Relaxed crystal structures

Sn2P2O7 (P21/c), relaxed in r2SCAN:
{"group": "P2_1/c", "cell": {"a": 5.223, "b": 9.663, "c": 7.438, "beta": 115.18}, "sites": [["Sn", "4e", 0.3532, 0.1178, 0.6402], ["P", "4e", 0.1162, 0.6079, 0.3918], ["O", "2a", 0, 0, 0], ["O", "4e", 0.0844, 0.2302, 0.171], ["O", "4e", 0.1036, 0.5368, 0.2045], ["O", "4e", 0.415, 0.6452, 0.5362]]}

Hf2SnO6 (P21/c), relaxed in r2SCAN:
{"group": "P2_1/c", "cell": {"a": 8.069, "b": 4.869, "c": 5.727, "beta": 102.68}, "sites": [["Hf", "4e", 0.3354, 0.0013, 0.7673], ["Sn", "2a", 0, 0, 0], ["O", "4e", 0.2232, 0.2117, 0.0294], ["O", "4e", 0.1115, 0.7186, 0.2614], ["O", "4e", 0.4509, 0.7321, 0.5844]]}

Hf2SnO6 (P21/c), relaxed in r2SCAN:
{"group": "P2_1/c", "cell": {"a": 5.134, "b": 5.074, "c": 16.242, "beta": 97.16}, "sites": [["Hf", "4e", 0.2736, 0.0241, 0.0685], ["Sn", "4e", 0.2563, 0.0173, 0.3992], ["Hf", "4e", 0.2752, 0.0506, 0.738], ["O", "4e", 0.0712, 0.2933, 0.1255], ["O", "4e", 0.0692, 0.3011, 0.4582], ["O", "4e", 0.0523, 0.315, 0.7902], ["O", "4e", 0.459, 0.7386, 0.1521], ["O", "4e", 0.4353, 0.7485, 0.4812], ["O", "4e", 0.4457, 0.7638, 0.8188]]}

Hf2SnO6 (Pnnm), relaxed in r2SCAN:
{"group": "Pnnm", "cell": {"a": 14.453, "b": 4.819, "c": 3.21}, "sites": [["Sn", "2a", 0, 0, 0], ["Hf", "4g", 0.334, -0.0023, 0], ["O", "4g", 0.1006, 0.3015, 0], ["O", "4g", 0.4351, 0.3059, 0], ["O", "4g", 0.7693, 0.3084, 0]]}

LuSnTaO6 (P21/c), relaxed in r2SCAN:
{"group": "P2_1/c", "cell": {"a": 5.239, "b": 14.796, "c": 5.671, "beta": 90.25}, "sites": [["Lu", "4e", 0.7623, -0.001, 0.2056], ["Ta", "4e", 0.2961, 0.1625, 0.3247], ["Sn", "4e", 0.7919, 0.169, 0.6843], ["O", "4e", 0.4189, 0.0834, 0.1028], ["O", "4e", 0.9212, 0.081, 0.9151], ["O", "4e", 0.0002, 0.0941, 0.4269], ["O", "4e", 0.4821, 0.0943, 0.5858], ["O", "4e", 0.1312, 0.2567, 0.1393], ["O", "4e", 0.6173, 0.262, 0.8933]]}

Hf2SnO6 (Pbcn), relaxed in r2SCAN:
{"group": "Pbcn", "cell": {"a": 14.564, "b": 5.737, "c": 5.231}, "sites": [["Sn", "4c", 0, 0.1674, 0.25], ["Hf", "8d", 0.1659, 0.3246, 0.7398], ["O", "8d", 0.0904, 0.3913, 0.4121], ["O", "8d", 0.0757, 0.1064, 0.9215], ["O", "8d", 0.2589, 0.1079, 0.5693]]}

Lu4Sn3O12 (P-1), relaxed in r2SCAN:
{"group": "P-1", "cell": {"a": 6.251, "b": 6.499, "c": 6.183, "alpha": 98.06, "beta": 99.68, "gamma": 100.63}, "sites": [["Sn", "1a", 0, 0, 0], ["Sn", "2i", 0.5993, 0.3323, 0.1516], ["Lu", "2i", 0.1302, 0.6123, 0.3031], ["Lu", "2i", 0.3024, 0.1341, 0.6104], ["O", "2i", 0.3222, 0.1215, 0.9716], ["O", "2i", 0.9145, 0.3013, 0.083], ["O", "2i", 0.0664, 0.9424, 0.3137], ["O", "2i", 0.5857, 0.1784, 0.4157], ["O", "2i", 0.419, 0.573, 0.1676], ["O", "2i", 0.1913, 0.4314, 0.5857]]}

Hf2SnO6 (Pca21), relaxed in r2SCAN:
{"group": "Pca2_1", "cell": {"a": 5.738, "b": 14.553, "c": 5.23}, "sites": [["Sn", "4a", 0.0835, 0.9187, 0.75], ["Hf", "4a", 0.9256, 0.7526, 0.239], ["Hf", "4a", 0.0726, 0.5842, 0.7406], ["O", "4a", 0.8565, 0.006, 0.5781], ["O", "4a", 0.1438, 0.8431, 0.4215], ["O", "4a", 0.8597, 0.8276, 0.9099], ["O", "4a", 0.1417, 0.6596, 0.0696], ["O", "4a", 0.8566, 0.6767, 0.5671], ["O", "4a", 0.8571, 0.4918, 0.913]]}

Hf2SnO6 (Cmmm), relaxed in r2SCAN:
{"group": "Cmmm", "cell": {"a": 6.81, "b": 20.437, "c": 3.212}, "sites": [["Sn", "2a", 0, 0, 0], ["Sn", "2c", 0.5, 0, 0.5], ["Hf", "4i", 0, 0.3342, 0], ["Hf", "4j", 0, 0.1669, 0.5], ["O", "4g", 0.3052, 0, 0], ["O", "8p", 0.3055, 0.3333, 0], ["O", "4j", 0, 0.0646, 0.5], ["O", "4j", 0, 0.2692, 0.5], ["O", "4j", 0, 0.3995, 0.5]]}
